Relaxed structures: Im-3m Ta(100) on P4/mmm MnIr(110)

5 cells of Ta(100) on 4 of MnIr(110), with [012] along [001]; the film is strained by +4.8% and −2.3% in the plane and −1.4% along its normal. The learned potential PET-MAD placed the film on the substrate, for up to three pairs of terminations. DFT then relaxed up to 6 Å on each side of the interface, with the rest of the substrate held and the rest of the film rigid, and the same atoms of each slab alone.

The strained slab of Im-3m Ta(100) alone (Ta35), relaxed in r2SCAN+rVV10:
35
Lattice="7.1964 0 0 0 7.7169 0 0 0 23.04" pbc="T T F"
Ta 0.668 1.132 6.803
Ta 3.547 2.675 6.803
Ta 6.426 4.217 6.803
Ta 2.108 5.761 6.804
Ta 4.986 7.305 6.804
Ta 2.827 0.359 8.201
Ta 5.706 1.903 8.201
Ta 1.388 3.446 8.201
Ta 4.267 4.989 8.201
Ta 7.145 6.533 8.201
Ta 0.67 1.131 9.839
Ta 3.548 2.674 9.84
Ta 6.427 4.218 9.84
Ta 2.109 5.761 9.839
Ta 4.988 7.305 9.839
Ta 2.83 0.36 11.518
Ta 5.709 1.903 11.518
Ta 1.391 3.447 11.518
Ta 4.269 4.99 11.518
Ta 7.148 6.534 11.518
Ta 0.672 1.131 13.165
Ta 3.55 2.675 13.165
Ta 6.429 4.218 13.165
Ta 2.111 5.762 13.165
Ta 4.989 7.305 13.165
Ta 2.827 0.359 14.821
Ta 5.705 1.902 14.821
Ta 1.387 3.446 14.821
Ta 4.266 4.989 14.821
Ta 7.145 6.532 14.821
Ta 0.666 1.131 16.236
Ta 3.545 2.674 16.236
Ta 6.423 4.218 16.236
Ta 2.106 5.761 16.236
Ta 4.984 7.304 16.236
